Relaxed crystal structures

Na2Rh12Sb7 (P-6), relaxed in r2SCAN:
{"group": "P-6", "cell": {"a": 10.417, "c": 4.004}, "sites": [["Na", "1a", 0, 0, 0], ["Na", "1d", "1/3", "2/3", 0.5], ["Rh", "3j", 0.1103, 0.3916, 0], ["Rh", "3j", 0.3904, 0.2114, 0], ["Rh", "3k", 0.0467, 0.7674, 0.5], ["Rh", "3k", 0.5329, 0.0989, 0.5], ["Sb", "1e", "2/3", "1/3", 0], ["Sb", "3j", 0.0709, 0.6153, 0], ["Sb", "3k", 0.256, 0.0392, 0.5]]}

Rh4SnSb3 (Pm), relaxed in r2SCAN:
{"group": "Pm", "cell": {"a": 5.902, "b": 3.901, "c": 6.434, "beta": 90.02}, "sites": [["Rh", "1a", 0, 0, 0], ["Rh", "1a", 0.4969, 0, 0.8961], ["Rh", "1b", 0.0129, 0.5, 0.3904], ["Rh", "1b", 0.5071, 0.5, 0.4949], ["Sn", "1a", 0.8061, 0, 0.6028], ["Sb", "1a", 0.3074, 0, 0.2866], ["Sb", "1b", 0.1973, 0.5, 0.7821], ["Sb", "1b", 0.7034, 0.5, 0.1042]]}

Ca2Rh12Sb7 (P-6), relaxed in r2SCAN:
{"group": "P-6", "cell": {"a": 10.445, "c": 4.037}, "sites": [["Ca", "1a", 0, 0, 0], ["Ca", "1d", "1/3", "2/3", 0.5], ["Rh", "3j", 0.113, 0.3953, 0], ["Rh", "3j", 0.3895, 0.2084, 0], ["Rh", "3k", 0.0443, 0.77, 0.5], ["Rh", "3k", 0.5333, 0.0952, 0.5], ["Sb", "1e", "2/3", "1/3", 0], ["Sb", "3j", 0.0672, 0.616, 0], ["Sb", "3k", 0.2604, 0.038, 0.5]]}

Ti4Rh4SnSb3 (P-43m), relaxed in r2SCAN:
{"group": "P-43m", "cell": {"a": 6.114}, "sites": [["Sn", "1a", 0, 0, 0], ["Sb", "3c", 0, 0.5, 0.5], ["Ti", "1b", 0.5, 0.5, 0.5], ["Ti", "3d", 0.5, 0, 0], ["Rh", "4e", 0.2523, 0.2523, 0.2523]]}

La2Rh4SnSb3 (P-4m2), relaxed in r2SCAN:
{"group": "P-4m2", "cell": {"a": 4.525, "c": 10.608}, "sites": [["La", "2g", 0, 0.5, 0.2482], ["Rh", "1a", 0, 0, 0], ["Rh", "1b", 0.5, 0.5, 0], ["Rh", "2g", 0, 0.5, 0.6261], ["Sn", "1c", 0.5, 0.5, 0.5], ["Sb", "1d", 0, 0, 0.5], ["Sb", "2g", 0, 0.5, 0.8694]]}

Ti4Rh4InSb3 (P-43m), relaxed in r2SCAN:
{"group": "P-43m", "cell": {"a": 6.124}, "sites": [["In", "1a", 0, 0, 0], ["Sb", "3c", 0, 0.5, 0.5], ["Ti", "1b", 0.5, 0.5, 0.5], ["Ti", "3d", 0.5, 0, 0], ["Rh", "4e", 0.254, 0.254, 0.254]]}
